Relaxed structures from a DFT study of IrCl adsorbed on Si-terminated IrSi(011) (axes b < a < c)

They can include metastable forms and reference structures, such as a clean host or a free molecule. Learned potentials proposed many of the starting structures, and made any amorphous part.

A slab (ClIr49Si48), relaxed in rev-vdW-DF2 with the first 48 atoms held:
98
Lattice="13.176 0 0 -5.5698 11.9409 0 0 0 25" pbc="T T F"
Si 6.923 2.416 6
Si -0.296 2.818 6
Si 2.237 5.401 6
Si 8.194 5.803 6
Si -2.449 8.386 6
Si 3.507 8.788 6
Si 6.04 11.371 6
Si -1.179 11.774 6
Ir 0.398 0.6 6.788
Ir 4.62 2.107 6.788
Ir 8.888 3.585 6.788
Ir -0.066 5.092 6.788
Ir 4.201 6.571 6.788
Ir 8.423 8.078 6.788
Ir -0.485 9.556 6.788
Ir 3.737 11.063 6.788
Ir 6.696 0.194 7.05
Ir 10.963 1.672 7.05
Ir 2.009 3.179 7.05
Ir 6.277 4.657 7.05
Ir -2.677 6.164 7.05
Ir 1.59 7.643 7.05
Ir 5.812 9.15 7.05
Ir -3.096 10.628 7.05
Si 2.703 0.961 7.837
Si 8.66 1.364 7.837
Si 11.193 3.947 7.837
Si 3.973 4.349 7.837
Si 6.506 6.932 7.837
Si -0.713 7.334 7.837
Si 1.82 9.917 7.837
Si 7.777 10.319 7.837
Si 12.434 0.724 8.916
Si 5.215 1.126 8.916
Si 7.747 3.709 8.916
Si 0.528 4.111 8.916
Si 3.061 6.694 8.916
Si 9.018 7.096 8.916
Si -1.625 9.68 8.916
Si 4.331 10.082 8.916
Ir 10.131 0.415 9.704
Ir 1.222 1.894 9.704
Ir 5.444 3.401 9.704
Ir 9.712 4.879 9.704
Ir 0.758 6.386 9.704
Ir 5.025 7.864 9.704
Ir -3.929 9.371 9.704
Ir 0.339 10.849 9.704
Ir 7.53 1.508 9.919
Ir -1.38 2.969 9.91
Ir 2.838 4.493 9.907
Ir 7.111 5.958 9.913
Ir -1.846 7.483 9.91
Ir 2.425 8.944 9.922
Ir 6.64 10.46 9.911
Ir -2.259 11.929 9.912
Si 3.519 2.27 10.728
Si -1.151 5.252 10.693
Si 4.814 5.639 10.745
Si 7.315 8.244 10.731
Si -4.55 11.601 10.745
Si 9.503 2.648 10.764
Si 0.152 8.606 10.757
Si 2.627 11.23 10.75
Si -3.227 8.473 11.845
Si 0.095 2.124 11.866
Si 6.15 2.5 11.887
Si 8.604 5.097 11.887
Si 1.429 5.51 11.893
Si 3.902 8.116 11.888
Si -0.765 11.108 11.883
Si 5.259 11.449 11.885
Ir 2.146 3.276 12.539
Ir -2.525 6.24 12.451
Ir 6.853 0.291 12.611
Ir 10.971 1.847 12.588
Ir 6.294 4.839 12.591
Ir 5.97 9.235 12.585
Ir -3.067 10.803 12.601
Ir 1.605 7.816 12.654
Ir 4.194 1.356 12.797
Ir 8.384 2.895 12.842
Ir -0.51 4.33 12.765
Ir 3.682 5.868 12.809
Ir 8.012 7.313 12.777
Ir -1.001 8.839 12.789
Ir 3.317 10.306 12.81
Ir 7.499 11.832 12.807
Si 9.109 0.64 13.437
Si 1.865 1.065 13.406
Si 4.404 3.632 13.406
Si 5.671 7.026 13.411
Si 8.23 9.589 13.41
Si 0.973 10.011 13.428
Si 10.376 4.002 13.557
Si -0.255 6.611 13.562
Ir -1.797 5.548 14.956
Cl -2.306 6.037 17.041

A slab (ClIr49Si48), relaxed in rev-vdW-DF2 with the first 48 atoms held:
98
Lattice="13.176 0 0 -5.5698 11.9409 0 0 0 25" pbc="T T F"
Si 6.923 2.416 6
Si -0.296 2.818 6
Si 2.237 5.401 6
Si 8.194 5.803 6
Si -2.449 8.386 6
Si 3.507 8.788 6
Si 6.04 11.371 6
Si -1.179 11.774 6
Ir 0.398 0.6 6.788
Ir 4.62 2.107 6.788
Ir 8.888 3.585 6.788
Ir -0.066 5.092 6.788
Ir 4.201 6.571 6.788
Ir 8.423 8.078 6.788
Ir -0.485 9.556 6.788
Ir 3.737 11.063 6.788
Ir 6.696 0.194 7.05
Ir 10.963 1.672 7.05
Ir 2.009 3.179 7.05
Ir 6.277 4.657 7.05
Ir -2.677 6.164 7.05
Ir 1.59 7.643 7.05
Ir 5.812 9.15 7.05
Ir -3.096 10.628 7.05
Si 2.703 0.961 7.837
Si 8.66 1.364 7.837
Si 11.193 3.947 7.837
Si 3.973 4.349 7.837
Si 6.506 6.932 7.837
Si -0.713 7.334 7.837
Si 1.82 9.917 7.837
Si 7.777 10.319 7.837
Si 12.434 0.724 8.916
Si 5.215 1.126 8.916
Si 7.747 3.709 8.916
Si 0.528 4.111 8.916
Si 3.061 6.694 8.916
Si 9.018 7.096 8.916
Si -1.625 9.68 8.916
Si 4.331 10.082 8.916
Ir 10.131 0.415 9.704
Ir 1.222 1.894 9.704
Ir 5.444 3.401 9.704
Ir 9.712 4.879 9.704
Ir 0.758 6.386 9.704
Ir 5.025 7.864 9.704
Ir -3.929 9.371 9.704
Ir 0.339 10.849 9.704
Ir 7.529 1.501 9.919
Ir -1.374 2.981 9.918
Ir 2.865 4.52 9.945
Ir 7.12 5.973 9.92
Ir -1.846 7.476 9.912
Ir 2.414 8.932 9.924
Ir 6.646 10.462 9.921
Ir -2.258 11.936 9.919
Si 3.516 2.277 10.749
Si 9.509 2.653 10.749
Si -1.181 5.264 10.75
Si 4.853 5.646 10.765
Si 7.303 8.26 10.77
Si 0.124 8.621 10.766
Si 2.639 11.217 10.768
Si -4.546 11.608 10.754
Si 3.888 8.139 11.78
Si 0.124 2.162 11.885
Si 6.147 2.503 11.879
Si 8.614 5.143 11.867
Si 1.416 5.505 11.861
Si -3.209 8.504 11.885
Si -0.765 11.117 11.882
Si 5.267 11.495 11.869
Ir 6.872 0.305 12.601
Ir 10.996 1.881 12.604
Ir 2.167 3.286 12.595
Ir 6.289 4.852 12.601
Ir -2.516 6.29 12.598
Ir 5.949 9.299 12.595
Ir -3.074 10.821 12.615
Ir 1.619 7.824 12.717
Ir 4.213 1.361 12.812
Ir 8.382 2.907 12.808
Ir -0.484 4.353 12.813
Ir 3.606 5.859 12.766
Ir 8.011 7.329 12.808
Ir -0.974 8.877 12.838
Ir 7.501 11.861 12.807
Ir 3.335 10.373 12.903
Si 1.866 1.083 13.418
Si 4.411 3.649 13.414
Si 10.353 4.077 13.427
Si 8.199 9.614 13.429
Si 9.122 0.703 13.458
Si -0.277 6.623 13.473
Si 0.968 10.067 13.457
Si 5.919 6.838 13.788
Ir 4.06 8.033 14.186
Cl 3.948 9.439 15.976

A slab (ClIr49Si48), relaxed in rev-vdW-DF2 with the first 48 atoms held:
98
Lattice="13.176 0 0 -5.5698 11.9409 0 0 0 25" pbc="T T F"
Si 6.923 2.416 6
Si -0.296 2.818 6
Si 2.237 5.401 6
Si 8.194 5.803 6
Si -2.449 8.386 6
Si 3.507 8.788 6
Si 6.04 11.371 6
Si -1.179 11.774 6
Ir 0.398 0.6 6.788
Ir 4.62 2.107 6.788
Ir 8.888 3.585 6.788
Ir -0.066 5.092 6.788
Ir 4.201 6.571 6.788
Ir 8.423 8.078 6.788
Ir -0.485 9.556 6.788
Ir 3.737 11.063 6.788
Ir 6.696 0.194 7.05
Ir 10.963 1.672 7.05
Ir 2.009 3.179 7.05
Ir 6.277 4.657 7.05
Ir -2.677 6.164 7.05
Ir 1.59 7.643 7.05
Ir 5.812 9.15 7.05
Ir -3.096 10.628 7.05
Si 2.703 0.961 7.837
Si 8.66 1.364 7.837
Si 11.193 3.947 7.837
Si 3.973 4.349 7.837
Si 6.506 6.932 7.837
Si -0.713 7.334 7.837
Si 1.82 9.917 7.837
Si 7.777 10.319 7.837
Si 12.434 0.724 8.916
Si 5.215 1.126 8.916
Si 7.747 3.709 8.916
Si 0.528 4.111 8.916
Si 3.061 6.694 8.916
Si 9.018 7.096 8.916
Si -1.625 9.68 8.916
Si 4.331 10.082 8.916
Ir 10.131 0.415 9.704
Ir 1.222 1.894 9.704
Ir 5.444 3.401 9.704
Ir 9.712 4.879 9.704
Ir 0.758 6.386 9.704
Ir 5.025 7.864 9.704
Ir -3.929 9.371 9.704
Ir 0.339 10.849 9.704
Ir 7.552 1.536 9.945
Ir -1.369 2.989 9.921
Ir 2.841 4.492 9.912
Ir 7.101 5.947 9.925
Ir -1.843 7.477 9.921
Ir 2.428 8.951 9.92
Ir 6.646 10.457 9.919
Ir -2.257 11.937 9.918
Si 3.506 2.279 10.752
Si 9.541 2.662 10.766
Si -1.187 5.276 10.771
Si 4.811 5.637 10.767
Si 7.326 8.232 10.77
Si 0.141 8.624 10.755
Si 2.633 11.233 10.751
Si -4.55 11.609 10.75
Si 8.578 5.159 11.782
Si 0.127 2.162 11.868
Si 6.105 2.524 11.862
Si 1.479 5.523 11.885
Si 3.924 8.136 11.883
Si -3.22 8.514 11.87
Si -0.757 11.122 11.886
Si 5.267 11.463 11.879
Ir 6.856 0.305 12.597
Ir 10.978 1.871 12.603
Ir 2.173 3.309 12.6
Ir -2.539 6.318 12.6
Ir 1.615 7.84 12.618
Ir 5.991 9.265 12.604
Ir -3.061 10.841 12.607
Ir 6.309 4.843 12.719
Ir 4.206 1.372 12.815
Ir 8.295 2.878 12.768
Ir -0.476 4.349 12.811
Ir 3.715 5.896 12.84
Ir -0.986 8.88 12.809
Ir 3.333 10.321 12.814
Ir 7.501 11.868 12.81
Ir 8.024 7.392 12.905
Si 9.1 0.668 13.415
Si 1.866 1.097 13.428
Si -0.287 6.633 13.43
Si 0.986 10.043 13.419
Si 4.412 3.642 13.475
Si 5.657 7.086 13.457
Si 8.241 9.664 13.459
Si 10.608 3.857 13.791
Ir 8.748 5.051 14.188
Cl 8.618 6.439 15.989

A slab (ClIr49Si48), relaxed in rev-vdW-DF2 with the first 48 atoms held:
98
Lattice="13.176 0 0 -5.5698 11.9409 0 0 0 25" pbc="T T F"
Si 6.923 2.416 6
Si -0.296 2.818 6
Si 2.237 5.401 6
Si 8.194 5.803 6
Si -2.449 8.386 6
Si 3.507 8.788 6
Si 6.04 11.371 6
Si -1.179 11.774 6
Ir 0.398 0.6 6.788
Ir 4.62 2.107 6.788
Ir 8.888 3.585 6.788
Ir -0.066 5.092 6.788
Ir 4.201 6.571 6.788
Ir 8.423 8.078 6.788
Ir -0.485 9.556 6.788
Ir 3.737 11.063 6.788
Ir 6.696 0.194 7.05
Ir 10.963 1.672 7.05
Ir 2.009 3.179 7.05
Ir 6.277 4.657 7.05
Ir -2.677 6.164 7.05
Ir 1.59 7.643 7.05
Ir 5.812 9.15 7.05
Ir -3.096 10.628 7.05
Si 2.703 0.961 7.837
Si 8.66 1.364 7.837
Si 11.193 3.947 7.837
Si 3.973 4.349 7.837
Si 6.506 6.932 7.837
Si -0.713 7.334 7.837
Si 1.82 9.917 7.837
Si 7.777 10.319 7.837
Si 12.434 0.724 8.916
Si 5.215 1.126 8.916
Si 7.747 3.709 8.916
Si 0.528 4.111 8.916
Si 3.061 6.694 8.916
Si 9.018 7.096 8.916
Si -1.625 9.68 8.916
Si 4.331 10.082 8.916
Ir 10.131 0.415 9.704
Ir 1.222 1.894 9.704
Ir 5.444 3.401 9.704
Ir 9.712 4.879 9.704
Ir 0.758 6.386 9.704
Ir 5.025 7.864 9.704
Ir -3.929 9.371 9.704
Ir 0.339 10.849 9.704
Ir 7.529 1.506 9.921
Ir -1.375 2.981 9.919
Ir 2.843 4.486 9.919
Ir 7.116 5.966 9.918
Ir -1.821 7.506 9.945
Ir 2.434 8.96 9.921
Ir 6.644 10.462 9.912
Ir -2.272 11.918 9.925
Si 4.822 5.639 10.749
Si 3.522 2.262 10.77
Si 9.513 2.653 10.754
Si -1.171 5.262 10.751
Si 7.309 8.249 10.752
Si 0.167 8.632 10.765
Si 2.615 11.246 10.774
Si -4.561 11.607 10.767
Si -0.794 11.129 11.781
Si 0.121 2.165 11.883
Si 6.153 2.541 11.87
Si 8.616 5.15 11.886
Si 1.463 5.491 11.879
Si 3.93 8.131 11.867
Si -3.268 8.493 11.862
Si 5.282 11.492 11.885
Ir 6.835 0.349 12.607
Ir 10.988 1.868 12.616
Ir 2.188 3.293 12.604
Ir 6.311 4.869 12.605
Ir -2.518 6.274 12.598
Ir 1.605 7.84 12.602
Ir 5.976 9.279 12.6
Ir -3.064 10.813 12.715
Ir 8.386 2.908 12.807
Ir -0.471 4.349 12.814
Ir 3.698 5.895 12.809
Ir 8.008 7.341 12.815
Ir -1.078 8.847 12.766
Ir 3.328 10.318 12.812
Ir 7.517 11.865 12.839
Ir 4.221 1.42 12.905
Si 9.087 0.662 13.431
Si 10.358 4.071 13.418
Si -0.273 6.638 13.414
Si 5.669 7.066 13.428
Si 1.854 1.114 13.457
Si 4.438 3.692 13.458
Si 8.215 9.612 13.473
Si 1.238 9.823 13.795
Ir -0.622 11.018 14.186
Cl 4.813 0.469 15.986
